Relaxed surfaces of Ba8SiO6 (I4/mmm)

Miller indices refer to the conventional cell with roughly a = 5.5 Å, c = 49.6 Å. A slab's termination, or an adsorbate's site, needn't be the most stable one. Unless it was free, the lattice is the bulk crystal's, which may come from another functional.

A (001) slab (16 Ba, 12 O and 2 Si atoms), relaxed in r2SCAN with the first 17 atoms held:
30
Lattice="5.5308 0 0 0 5.5308 0 0 0 37.6691" pbc="T T F"
Ba 2.765 2.765 13.046
Si 0 0 14.046
Ba 2.765 0 15.826
Ba 0 2.765 15.826
O 2.765 2.765 15.909
Ba 2.765 2.765 18.599
Ba 0 0 18.707
O 2.765 0 18.655
O 0 2.765 18.655
O 0 0 21.351
Ba 2.765 0 21.408
Ba 0 2.765 21.408
O 2.765 2.765 21.437
Ba 0 0 24.184
O 2.765 0 24.184
O 0 2.765 24.184
Ba 2.765 2.765 24.184
Ba 2.765 0 7.911
Ba 0 2.765 7.911
O 0 0 8.1
Si 2.765 2.765 9.723
Ba 0 0 10.715
O 0 0 27.037
Ba 2.765 0 26.981
Ba 0 2.765 26.981
O 2.765 2.765 27.077
O 2.765 0 29.576
O 0 2.765 29.576
Ba 0 0 29.71
Ba 2.765 2.765 29.718

A (001) slab (16 Ba, 12 O and 2 Si atoms), relaxed in r2SCAN with the first 14 atoms held:
30
Lattice="5.5308 0 0 0 5.5308 0 0 0 37.6116" pbc="T T F"
O 0 0 13.428
Ba 2.765 0 13.511
Ba 0 2.765 13.511
Si 2.765 2.765 15.291
Ba 0 0 16.291
Ba 2.765 2.765 18.574
Si 0 0 19.574
Ba 2.765 0 21.354
Ba 0 2.765 21.354
O 2.765 2.765 21.437
Ba 2.765 2.765 24.126
Ba 0 0 24.235
O 2.765 0 24.183
O 0 2.765 24.183
Ba 2.765 0 7.955
Ba 0 2.765 7.955
O 0 0 8.071
O 2.765 2.765 8.183
O 2.765 0 10.592
O 0 2.765 10.592
Ba 0 0 10.703
Ba 2.765 2.765 10.662
O 0 0 26.935
Ba 2.765 0 26.961
Ba 0 2.765 26.961
O 2.765 2.765 27.101
O 2.765 0 29.552
O 0 2.765 29.552
Ba 0 0 29.692
Ba 2.765 2.765 29.717

A (101) slab (32 Ba, 24 O and 4 Si atoms), relaxed in r2SCAN with the first 25 atoms held:
60
Lattice="5.5308 0 0 -2.7654 24.7137 0 0 0 26.4811" pbc="T T F"
O 0 20.97 11.266
Ba 2.765 21.027 11.273
Ba 0 23.785 11.583
O 2.765 23.785 11.583
Ba 0 1.83 11.894
O 2.765 1.887 11.9
Ba 2.765 4.514 12.196
O 0 4.566 12.202
Ba 0 7.377 12.518
Si 2.765 9.146 12.718
Ba 2.765 12.408 13.085
Ba 0 15.171 13.396
O 2.765 15.253 13.405
Ba 2.765 17.926 13.706
O 0 17.982 13.713
Ba 0 20.718 14.021
O 2.765 20.746 14.024
O 0 23.476 14.331
Ba 2.765 23.476 14.331
O 0 1.492 14.639
Ba 2.765 1.52 14.642
O 2.765 4.257 14.95
Ba 0 4.312 14.956
O 0 6.985 15.257
Ba 2.765 7.067 15.266
Ba 0 15.904 7.805
O 2.765 16.191 8.071
Ba 2.765 18.622 8.25
O 0 18.526 8.421
Ba 0 21.335 8.581
O 2.765 21.524 8.724
Ba 2.765 24.11 8.847
O 0 24.168 9.035
Ba 2.765 2.107 9.138
O 0 2.209 9.342
Ba 0 4.9 9.484
Ba 2.765 7.564 9.517
O 2.765 5.063 9.683
O 0 7.646 9.89
Ba 2.765 15.303 10.463
Ba 0 10.363 10.573
Si 0 13.609 10.612
O 2.765 18.329 10.885
Ba 0 18.296 10.994
Ba 0 9.772 15.524
Ba 2.765 15.039 16.069
Si 0 13.14 16.192
O 2.765 17.778 16.296
Ba 0 17.835 16.45
O 0 20.401 16.627
Ba 2.765 20.461 16.726
O 2.765 23.184 16.928
Ba 0 23.192 17.023
Ba 0 1.216 17.342
O 2.765 1.274 17.251
O 0 3.904 17.527
Ba 2.765 3.841 17.624
Ba 0 6.834 18.018
Si 2.765 8.58 17.954
Ba 2.765 11.68 18.027
